Relaxed crystal structures

Sn (P6/mmm), relaxed in r2SCAN+rVV10:
{"group": "P6/mmm", "cell": {"a": 3.222, "c": 3.007}, "sites": [["Sn", "1a", 0, 0, 0]]}

SnTaS2 (R-3m), relaxed in r2SCAN+rVV10:
{"group": "R-3m", "cell": {"a": 3.308, "c": 53.039}, "sites": [["Sn", "6c", 0, 0, 0.0296], ["S", "6c", 0, 0, 0.0806], ["Ta", "6c", 0, 0, 0.4433], ["S", "6c", 0, 0, 0.1391]]}

SnTaS2 (R-3m), relaxed in PBEsol:
{"group": "R-3m", "cell": {"a": 3.284, "c": 52.802}, "sites": [["Sn", "6c", 0, 0, 0.0297], ["S", "6c", 0, 0, 0.0807], ["Ta", "6c", 0, 0, 0.4436], ["S", "6c", 0, 0, 0.1396]]}

SnNbS2 (R-3m), relaxed in r2SCAN+rVV10:
{"group": "R-3m", "cell": {"a": 3.328, "c": 52.442}, "sites": [["Sn", "6c", 0, 0, 0.0301], ["S", "6c", 0, 0, 0.0805], ["Nb", "6c", 0, 0, 0.4436], ["S", "6c", 0, 0, 0.1396]]}

SnNbS2 (P21/c), relaxed in r2SCAN+rVV10:
{"group": "P2_1/c", "cell": {"a": 17.469, "b": 3.324, "c": 5.795, "beta": 96.31}, "sites": [["Sn", "4e", 0.0884, 0.0821, 0.0309], ["Nb", "4e", 0.33, -0.0003, 0.441], ["S", "4e", 0.2403, 0.0021, 0.0787], ["S", "4e", 0.4185, 0.0006, 0.1376]]}

SnNbS2 (R-3m), relaxed in r2SCAN+rVV10:
{"group": "R-3m", "cell": {"a": 3.322, "c": 106.933}, "sites": [["Sn", "6c", 0, 0, 0.014], ["Sn", "6c", 0, 0, 0.0428], ["S", "6c", 0, 0, 0.0676], ["Nb", "6c", 0, 0, 0.4155], ["S", "6c", 0, 0, 0.0967], ["S", "6c", 0, 0, 0.2097], ["Nb", "6c", 0, 0, 0.4716], ["S", "6c", 0, 0, 0.1804]]}

TiSnS2 (P-3m1), relaxed in r2SCAN+rVV10:
{"group": "P-3m1", "cell": {"a": 3.369, "c": 17.086}, "sites": [["Sn", "2d", "1/3", "2/3", 0.0856], ["S", "2d", "1/3", "2/3", 0.2478], ["Ti", "2c", 0, 0, 0.3333], ["S", "2d", "1/3", "2/3", 0.5843]]}

SnNbS2 (R-3m), relaxed in r2SCAN+rVV10:
{"group": "R-3m", "cell": {"a": 3.329, "c": 26.291}, "sites": [["Nb", "3a", 0, 0, 0], ["Sn", "3b", 0, 0, 0.5], ["S", "6c", 0, 0, 0.393]]}
